Relaxed point defects in HfO2 (P21/c)

Each is one defect in a periodic cell, named by the atoms that it adds and removes. Nearby atoms may have rearranged, and its site needn't be the most stable one. Unless it was free, the lattice is the bulk crystal's, which may come from another functional.

One interstitial Fe atom (FeHf24O48, charge +2, atomic moments summing to 2 μB), loosely relaxed in r2SCAN:
73
Lattice="5.9795 -5.1809 -5.2321 5.9795 5.1809 -5.2321 3.3849 0 10.4436" pbc="T T T"
O 8.464 0.888 -7.025
Hf 10.145 -0.217 -6.721
Hf 7.251 -2.735 -6.338
Hf 7.262 2.355 -6.33
O 9.003 -1.739 -6.024
O 10.848 1.26 -5.325
O 6.244 -1.261 -5.148
O 11.345 -1.254 -5.116
O 6.212 3.927 -5.094
O 8.069 -3.546 -4.438
O 8.089 1.739 -4.448
Hf 9.831 -2.356 -4.142
Hf 9.842 2.733 -4.135
Hf 6.948 0.215 -3.752
Hf 12.023 0.203 -3.7
Hf 6.66 -4.979 -3.577
O 8.631 -0.886 -3.448
O 5.359 1.332 -2.771
O 5.221 -3.811 -2.676
O 10.44 1.315 -2.728
O 5.892 -1.372 -2.567
O 10.929 -1.347 -2.508
O 5.753 3.847 -2.471
O 7.593 -4.339 -1.814
O 7.623 0.844 -1.826
O 12.747 0.865 -1.812
Hf 4.454 -0.204 -1.665
O 2.564 0.842 -1.707
Hf 9.351 -0.226 -1.527
Hf 14.448 -0.22 -1.537
Hf 6.472 -2.81 -1.069
Hf 6.491 2.381 -1.094
O 8.197 3.457 -0.864
O 8.192 -1.746 -0.823
O 3.043 -1.633 -0.799
O 4.897 1.253 -0.146
O 9.988 1.256 -0.133
Fe 2.571 0.001 -0.002
O 5.395 -1.27 0.068
O 10.489 -1.257 0.104
O 7.2 -3.463 0.808
O 7.191 1.74 0.79
O 12.288 1.741 0.79
Hf 8.918 -2.373 1.074
Hf 8.918 2.803 1.065
Hf 6.03 0.218 1.508
Hf 11.125 0.226 1.498
O 2.571 -0.842 1.699
O 7.731 -0.865 1.781
O 12.851 -0.848 1.799
O 7.761 4.315 1.798
O 9.608 -3.845 2.511
O 4.428 1.327 2.478
O 9.548 1.346 2.479
O 4.891 -1.337 2.69
O 10.037 -1.317 2.699
O 10.07 3.853 2.726
O 6.736 0.865 3.405
Hf 3.375 -0.183 3.694
Hf 8.455 -0.205 3.67
Hf 5.579 -2.81 4.129
Hf 5.578 2.375 4.137
O 7.297 -1.718 4.396
O 7.304 3.441 4.413
O 9.104 -3.912 5.134
O 4.006 1.243 5.104
O 9.134 1.252 5.087
O 4.511 -1.245 5.331
O 6.301 1.72 6.065
Hf 8.027 -2.371 6.271
Hf 8.005 2.799 6.298
Hf 5.142 0.182 6.741
O 6.903 -0.846 7.019

One interstitial Fe atom (FeHf24O48, charge +4, atomic moments summing to 3.8 μB), loosely relaxed in r2SCAN:
73
Lattice="5.9795 -5.1809 -5.2321 5.9795 5.1809 -5.2321 3.3849 0 10.4436" pbc="T T T"
O 8.473 0.922 -7.006
Hf 10.124 -0.226 -6.705
Hf 7.258 2.385 -6.33
O 9.001 -1.758 -5.999
O 10.865 1.235 -5.311
O 6.252 -1.235 -5.161
O 11.354 -1.305 -5.117
O 6.248 3.97 -5.091
O 8.057 -3.559 -4.416
O 8.119 1.804 -4.442
Hf 9.868 -2.317 -4.092
Hf 9.909 2.695 -4.132
Hf 7.002 0.242 -3.779
Hf 12.051 0.189 -3.689
Hf 6.585 -4.981 -3.546
O 8.663 -0.858 -3.46
O 5.373 1.331 -2.756
O 5.208 -3.815 -2.66
O 10.46 1.311 -2.714
O 5.966 -1.413 -2.619
O 10.951 -1.334 -2.496
O 5.755 3.844 -2.471
O 7.602 -4.377 -1.836
Hf 4.591 -0.272 -1.774
O 7.613 0.821 -1.825
O 12.772 0.877 -1.821
O 2.537 0.817 -1.616
Hf 9.365 -0.223 -1.509
Hf 14.46 -0.21 -1.539
Hf 6.519 -2.838 -1.055
Hf 6.533 2.401 -1.103
O 8.209 3.436 -0.917
O 8.227 -1.77 -0.833
O 3.065 -1.484 -0.74
O 4.683 1.092 -0.072
O 9.983 1.257 -0.123
O 5.446 -1.314 0.042
O 10.505 -1.254 0.114
Fe 2.782 0.151 0.051
O 7.233 -3.487 0.8
O 7.118 1.738 0.762
O 12.298 1.734 0.78
Hf 8.933 -2.37 1.078
Hf 8.91 2.782 1.064
Hf 6.042 0.182 1.546
Hf 11.129 0.234 1.502
O 2.655 -0.738 1.624
O 7.742 -0.867 1.789
O 12.852 -0.846 1.82
O 7.778 4.299 1.797
O 9.648 -3.836 2.517
O 4.434 1.347 2.516
O 9.544 1.36 2.485
O 4.881 -1.334 2.69
O 10.042 -1.293 2.698
O 10.085 3.86 2.728
O 6.743 0.871 3.41
Hf 3.406 -0.153 3.722
Hf 8.459 -0.179 3.677
Hf 5.589 -2.816 4.134
Hf 10.612 -2.675 4.096
Hf 5.593 2.388 4.156
O 7.295 -1.701 4.404
O 7.327 3.448 4.429
O 9.126 -3.896 5.145
O 4.03 1.24 5.127
O 9.165 1.286 5.094
O 4.493 -1.252 5.336
O 6.323 1.7 6.095
Hf 8.029 -2.386 6.239
Hf 8 2.803 6.296
Hf 5.127 0.163 6.731
O 6.905 -0.871 7.06

One interstitial Fe atom (FeHf24O48, atomic moments summing to 2.1 μB), loosely relaxed in r2SCAN:
73
Lattice="5.9795 -5.1809 -5.2321 5.9795 5.1809 -5.2321 3.3849 0 10.4436" pbc="T T T"
O 8.478 0.887 -7.052
Hf 10.19 -0.205 -6.76
Hf 7.296 -2.79 -6.336
Hf 7.312 2.384 -6.311
O 9.022 -1.717 -6.038
O 10.859 1.255 -5.357
O 6.23 -1.239 -5.165
O 11.355 -1.235 -5.131
O 6.173 3.907 -5.113
O 8.076 1.734 -4.459
O 7.957 -3.324 -4.319
Hf 9.774 -2.282 -4.142
Hf 6.903 0.238 -3.754
Hf 12.006 0.229 -3.722
O 8.634 -0.78 -3.451
O 5.324 1.324 -2.772
O 5.255 -3.841 -2.725
O 10.449 1.337 -2.736
O 5.856 -1.368 -2.592
O 10.914 -1.34 -2.512
O 5.748 3.828 -2.489
O 7.602 -4.381 -1.805
O 2.543 0.88 -1.78
O 7.61 0.863 -1.822
O 12.748 0.871 -1.832
Hf 4.318 -0.246 -1.647
Hf 9.34 -0.201 -1.541
Hf 14.447 -0.228 -1.544
Hf 6.472 -2.824 -1.133
Hf 6.446 2.367 -1.091
O 8.216 -1.765 -0.869
O 3.044 -1.657 -0.786
O 8.154 3.434 -0.798
O 4.843 1.25 -0.148
O 9.982 1.255 -0.13
O 5.509 -1.326 0.01
O 10.484 -1.257 0.099
Fe 3.213 0.298 0.585
O 7.212 -3.481 0.774
O 7.151 1.712 0.792
O 12.309 1.707 0.771
Hf 3.857 -2.353 1.05
Hf 8.909 -2.375 1.057
Hf 8.882 2.783 1.083
Hf 5.958 0.166 1.486
Hf 11.124 0.218 1.503
Hf 0.808 0.176 1.56
O 7.726 -0.887 1.774
O 12.83 -0.874 1.788
O 7.733 4.3 1.801
O 2.498 -1.004 1.88
O 4.364 1.317 2.44
O 9.573 -3.85 2.477
O 9.546 1.33 2.476
O 4.93 -1.34 2.732
O 10.042 -1.337 2.702
O 10.047 3.848 2.725
O 6.719 0.861 3.382
Hf 3.347 -0.249 3.728
Hf 8.454 -0.211 3.656
Hf 5.581 -2.819 4.129
Hf 5.569 2.362 4.12
O 7.294 -1.722 4.391
O 7.273 3.45 4.401
O 9.116 -3.927 5.075
O 4.012 1.233 5.094
O 9.121 1.262 5.072
O 4.482 -1.27 5.349
O 6.31 1.702 6.015
Hf 8.064 -2.388 6.259
Hf 8.012 2.797 6.294
Hf 5.14 0.2 6.753
O 6.86 -0.901 6.997

One interstitial Fe atom (FeHf24O48, charge -2), loosely relaxed in r2SCAN:
73
Lattice="5.9795 -5.1809 -5.2321 5.9795 5.1809 -5.2321 3.3849 0 10.4436" pbc="T T T"
O 8.492 0.923 -7.116
Hf 10.129 -0.249 -6.689
Hf 7.32 -2.85 -6.325
Hf 7.324 2.381 -6.313
O 9.132 -1.969 -6.243
O 10.785 1.273 -5.298
O 11.57 -1.344 -5.208
O 6.215 -1.305 -5.137
O 6.242 3.936 -5.131
O 8.045 -3.446 -4.454
Hf 9.836 -2.273 -4.264
Fe 9.337 0.362 -4.257
O 7.995 1.89 -4.339
Hf 11.921 0.146 -3.707
Hf 6.913 0.177 -3.728
O 8.481 -1.076 -3.301
O 5.309 -3.847 -2.705
O 5.284 1.333 -2.734
O 10.436 1.42 -2.68
O 5.78 -1.355 -2.489
O 5.821 3.842 -2.547
O 10.991 -1.351 -2.445
O 7.624 -4.303 -1.802
O 2.465 0.762 -1.796
O 7.622 0.812 -1.798
O 12.744 0.856 -1.816
Hf 9.354 -0.241 -1.562
Hf 14.444 -0.238 -1.556
Hf 4.254 -0.208 -1.54
Hf 6.439 -2.818 -1.059
Hf 6.473 2.367 -1.147
O 8.246 3.418 -0.873
O 3.09 -1.73 -0.812
O 8.153 -1.742 -0.775
O 4.915 1.234 -0.131
O 10.01 1.237 -0.108
O 10.476 -1.287 0.115
O 5.406 -1.234 0.114
O 7.17 -3.48 0.805
O 7.233 1.698 0.775
O 12.316 1.72 0.775
Hf 8.883 -2.384 1.08
Hf 3.818 -2.266 1.113
Hf 8.92 2.791 1.061
Hf 0.889 0.244 1.53
Hf 11.132 0.21 1.496
Hf 6.029 0.255 1.52
O 7.735 -0.878 1.813
O 12.84 -0.87 1.764
O 2.643 -0.77 1.797
O 7.747 4.27 1.8
O 9.557 -3.862 2.485
O 9.551 1.321 2.478
O 4.48 1.37 2.489
O 4.956 -1.279 2.736
O 10.059 -1.342 2.718
O 10.062 3.82 2.714
O 6.787 0.875 3.416
Hf 3.371 -0.185 3.69
Hf 8.499 -0.225 3.694
Hf 5.596 -2.807 4.138
Hf 5.588 2.361 4.143
O 7.305 -1.723 4.402
O 7.317 3.44 4.422
O 9.098 -3.948 5.103
O 4.013 1.246 5.113
O 9.138 1.251 5.076
O 4.523 -1.259 5.341
O 6.331 1.709 6.048
Hf 8.058 -2.388 6.31
Hf 8.062 2.817 6.32
Hf 5.161 0.199 6.749
O 6.881 -0.877 7.003

One interstitial Fe atom (FeHf24O48, charge -1, atomic moments summing to 1.1 μB), loosely relaxed in r2SCAN:
73
Lattice="5.9795 -5.1809 -5.2321 5.9795 5.1809 -5.2321 3.3849 0 10.4436" pbc="T T T"
O 8.436 0.792 -7.041
Hf 10.198 -0.207 -6.77
Hf 7.293 -2.795 -6.337
Hf 7.308 2.345 -6.335
O 9.039 -1.741 -6.06
O 10.874 1.243 -5.372
O 6.224 -1.24 -5.158
O 11.361 -1.231 -5.138
O 6.207 3.913 -5.138
O 8.037 1.742 -4.461
O 7.94 -3.313 -4.346
Hf 9.776 -2.268 -4.145
Hf 6.87 0.246 -3.73
Hf 11.993 0.248 -3.728
O 8.612 -0.775 -3.456
O 10.444 1.364 -2.757
O 5.255 -3.845 -2.735
O 5.299 1.333 -2.736
O 5.823 -1.352 -2.572
O 10.917 -1.307 -2.512
O 5.758 3.835 -2.503
O 7.607 -4.369 -1.824
O 2.482 0.839 -1.774
O 7.608 0.872 -1.821
O 12.747 0.877 -1.832
Hf 9.338 -0.189 -1.556
Hf 14.45 -0.227 -1.554
Hf 4.233 -0.262 -1.522
Hf 6.467 -2.814 -1.146
Hf 6.435 2.368 -1.085
O 3.113 -1.889 -0.964
O 8.23 -1.765 -0.884
O 8.15 3.442 -0.804
O 4.834 1.28 -0.122
O 9.981 1.252 -0.139
O 5.569 -1.34 0.008
O 10.487 -1.257 0.093
O 7.222 -3.489 0.76
O 7.162 1.706 0.785
O 12.295 1.719 0.794
Fe 3.36 0.404 0.876
Hf 8.91 -2.385 1.047
Hf 3.842 -2.294 0.978
Hf 8.877 2.793 1.071
Hf 0.828 0.198 1.537
Hf 5.956 0.159 1.501
Hf 11.125 0.206 1.497
O 7.729 -0.909 1.785
O 12.847 -0.866 1.764
O 7.721 4.301 1.798
O 2.477 -1.012 1.858
O 9.555 -3.855 2.471
O 9.542 1.321 2.468
O 4.413 1.374 2.497
O 10.044 -1.351 2.695
O 10.039 3.836 2.709
O 4.949 -1.34 2.754
O 6.737 0.862 3.399
Hf 3.354 -0.244 3.686
Hf 8.453 -0.225 3.658
Hf 5.573 -2.816 4.125
Hf 5.574 2.369 4.125
O 7.292 -1.727 4.401
O 7.287 3.452 4.398
O 9.106 -3.928 5.071
O 4.015 1.233 5.101
O 9.091 1.25 5.084
O 4.483 -1.274 5.342
O 6.303 1.727 6.03
Hf 8.045 -2.361 6.284
Hf 8.031 2.795 6.293
Hf 5.141 0.198 6.742
O 6.862 -0.862 6.992

One interstitial Fe atom (FeHf24O48, charge +1, atomic moments summing to 1 μB), relaxed in r2SCAN:
73
Lattice="5.9795 -5.1809 -5.2321 5.9795 5.1809 -5.2321 3.3849 0 10.4436" pbc="T T T"
O 8.464 0.866 -7.026
Hf 10.166 -0.215 -6.729
Hf 7.279 -2.782 -6.313
Hf 7.277 2.353 -6.328
O 9.019 -1.739 -6.031
O 10.85 1.26 -5.33
O 6.242 -1.261 -5.143
O 11.351 -1.246 -5.117
O 6.19 3.907 -5.105
O 8.06 -3.487 -4.412
O 8.073 1.737 -4.442
Hf 9.813 2.78 -4.159
Hf 9.815 -2.354 -4.145
Hf 6.927 0.213 -3.743
Hf 12.01 0.217 -3.704
Hf 6.717 -4.988 -3.603
O 8.629 -0.866 -3.447
O 5.351 1.335 -2.765
O 5.235 -3.818 -2.685
O 10.432 1.334 -2.735
O 5.878 -1.365 -2.556
O 10.923 -1.34 -2.508
O 5.762 3.844 -2.477
O 7.595 -4.334 -1.799
O 2.559 0.859 -1.775
O 7.622 0.851 -1.822
O 12.736 0.863 -1.811
Hf 4.397 -0.195 -1.639
Hf 9.349 -0.219 -1.531
Hf 14.444 -0.218 -1.536
Hf 6.462 -2.805 -1.076
Hf 6.487 2.382 -1.091
O 3.052 -1.693 -0.827
O 8.192 -1.741 -0.824
O 8.194 3.459 -0.84
O 4.921 1.272 -0.136
O 9.988 1.256 -0.132
Fe 2.568 0.001 -0.003
O 5.41 -1.266 0.073
O 10.489 -1.257 0.103
O 7.198 -3.456 0.811
O 7.205 1.737 0.797
O 12.286 1.738 0.793
Hf 8.921 -2.376 1.076
Hf 8.92 2.808 1.074
Hf 6.033 0.217 1.507
Hf 11.127 0.219 1.502
O 2.576 -0.859 1.767
O 7.741 -0.865 1.781
O 12.853 -0.853 1.794
O 7.752 4.317 1.798
O 9.586 -3.855 2.509
O 4.433 1.329 2.476
O 9.554 1.339 2.479
O 4.911 -1.327 2.694
O 10.045 -1.336 2.706
O 10.064 3.851 2.727
O 6.746 0.863 3.405
Hf 3.368 -0.193 3.693
Hf 8.467 -0.218 3.674
Hf 5.576 -2.806 4.127
Hf 5.577 2.371 4.128
O 7.299 -1.725 4.392
O 7.292 3.444 4.406
O 9.088 -3.917 5.129
O 4.005 1.248 5.103
O 9.127 1.244 5.087
O 4.512 -1.249 5.332
O 6.304 1.72 6.042
Hf 8.037 -2.377 6.279
Hf 8.01 2.797 6.295
Hf 5.149 0.192 6.742
O 6.902 -0.849 7.002

One interstitial Fe atom (FeHf24O48, charge +3, atomic moments summing to 2.9 μB), loosely relaxed in r2SCAN:
73
Lattice="5.9795 -5.1809 -5.2321 5.9795 5.1809 -5.2321 3.3849 0 10.4436" pbc="T T T"
O 8.458 0.886 -7.016
Hf 10.13 -0.227 -6.716
Hf 7.25 2.352 -6.341
O 8.998 -1.763 -6.028
O 10.852 1.251 -5.323
O 6.241 -1.252 -5.15
O 11.34 -1.268 -5.12
O 6.247 3.956 -5.106
O 8.068 -3.57 -4.436
O 8.094 1.762 -4.445
Hf 9.842 -2.353 -4.132
Hf 9.87 2.697 -4.138
Hf 6.962 0.226 -3.756
Hf 12.032 0.189 -3.699
Hf 6.6 -4.957 -3.56
O 8.634 -0.887 -3.457
O 5.357 1.331 -2.763
O 5.201 -3.803 -2.665
O 10.445 1.303 -2.728
O 5.912 -1.381 -2.576
O 10.935 -1.349 -2.505
O 5.756 3.848 -2.478
O 7.594 -4.349 -1.838
O 7.62 0.839 -1.83
O 12.753 0.87 -1.817
Hf 4.513 -0.226 -1.681
O 2.516 0.791 -1.637
Hf 9.353 -0.228 -1.525
Hf 14.446 -0.214 -1.545
Hf 6.488 -2.82 -1.062
Hf 6.495 2.382 -1.092
O 8.195 3.458 -0.887
O 8.197 -1.751 -0.823
O 3.044 -1.612 -0.804
O 4.865 1.223 -0.134
O 9.987 1.257 -0.136
Fe 2.567 0 -0.004
O 5.398 -1.28 0.06
O 10.49 -1.257 0.106
O 7.208 -3.475 0.8
O 7.18 1.738 0.782
O 12.281 1.748 0.792
Hf 8.917 -2.37 1.076
Hf 8.915 2.796 1.058
Hf 6.032 0.213 1.515
Hf 11.123 0.227 1.496
O 2.617 -0.792 1.629
O 7.725 -0.871 1.787
O 12.856 -0.841 1.801
O 7.766 4.309 1.796
O 9.625 -3.838 2.513
O 4.426 1.327 2.483
O 9.542 1.348 2.476
O 4.873 -1.344 2.689
O 10.032 -1.304 2.699
O 10.072 3.852 2.72
O 6.732 0.87 3.407
Hf 3.389 -0.171 3.707
Hf 8.445 -0.191 3.669
Hf 5.58 -2.812 4.126
Hf 10.607 -2.699 4.109
Hf 5.582 2.384 4.145
O 7.29 -1.707 4.403
O 7.317 3.442 4.422
O 9.1 -3.903 5.142
O 4.012 1.242 5.108
O 9.137 1.266 5.091
O 4.506 -1.243 5.327
O 6.303 1.721 6.089
Hf 8.01 -2.362 6.265
Hf 8.003 2.798 6.295
Hf 5.129 0.17 6.728
O 6.903 -0.834 7.041
